Relaxed point defects in BiBa2I2K (P-3m1)

Each is one defect in a periodic cell, named by the atoms that it adds and removes. Nearby atoms may have rearranged, and its site needn't be the most stable one. Unless it was free, the lattice is the bulk crystal's, which may come from another functional.

One I vacancy (Ba24Bi12I23K12, net moment 1 μB), relaxed in r2SCAN+rVV10:
71
Lattice="0 0 12.1401 15.2365 8.7968 12.1401 -15.2365 8.7968 12.1401" pbc="T T T"
Bi 0.002 0.001 0.022
K 0.057 0.033 5.999
K 2.539 4.332 5.999
K -7.616 4.399 6.077
K -2.539 4.398 6.076
K 7.618 4.398 6.076
I -5.077 2.932 8.018
I 0.004 2.93 8.017
I 5.075 2.93 8.017
Ba -2.533 1.463 10.311
Ba 2.539 1.466 10.327
Ba -10.158 5.872 10.311
Ba -5.083 5.867 10.305
Ba 0.006 5.86 10.311
Ba 5.073 5.86 10.311
Ba 10.162 5.867 10.305
Bi -7.62 4.401 12.136
Bi -2.54 4.399 12.14
Bi 7.619 4.399 12.14
Bi 0.001 8.794 12.136
Bi 5.078 8.794 12.136
Bi 2.539 4.396 12.162
Bi -10.16 8.798 12.162
Ba -0.015 2.941 13.981
Ba 5.093 2.941 13.981
Ba -7.614 7.328 13.976
Ba -2.543 7.335 13.968
Ba 2.539 7.336 13.976
Ba 7.621 7.335 13.968
Ba 12.693 7.328 13.976
I -5.078 5.864 16.27
I -0.017 5.882 16.266
I 5.096 5.882 16.266
I 10.156 5.864 16.27
I -7.595 10.269 16.266
I -2.539 10.263 16.27
I 2.539 10.264 16.27
I 7.618 10.263 16.27
I 12.674 10.269 16.266
K -10.215 8.83 18.14
K -5.079 8.795 18.217
K 0.002 8.798 18.217
K 5.077 8.798 18.217
K 10.157 8.795 18.217
K -2.541 13.196 18.217
K 2.539 13.195 18.216
I -7.65 7.349 20.136
I 2.539 7.294 20.136
I 12.729 7.349 20.136
I -12.697 7.335 20.157
I -2.539 7.329 20.158
I 7.618 7.329 20.158
I -5.08 11.729 20.158
I 0.001 11.73 20.158
I 5.078 11.73 20.158
Ba -2.539 10.263 22.449
Ba 2.539 10.258 22.445
Ba 7.618 10.263 22.449
Ba -7.625 10.26 22.451
Ba 0.001 14.668 22.451
Bi -5.082 8.797 24.276
Bi 10.16 8.797 24.276
Bi -2.538 13.197 24.276
Bi 2.539 13.194 24.28
Ba -5.074 11.73 26.109
Ba -0.002 11.724 26.109
Ba 5.081 11.724 26.109
Ba 10.153 11.73 26.109
Ba 2.539 16.111 26.121
I -0.006 14.638 28.406
I 5.085 14.638 28.406
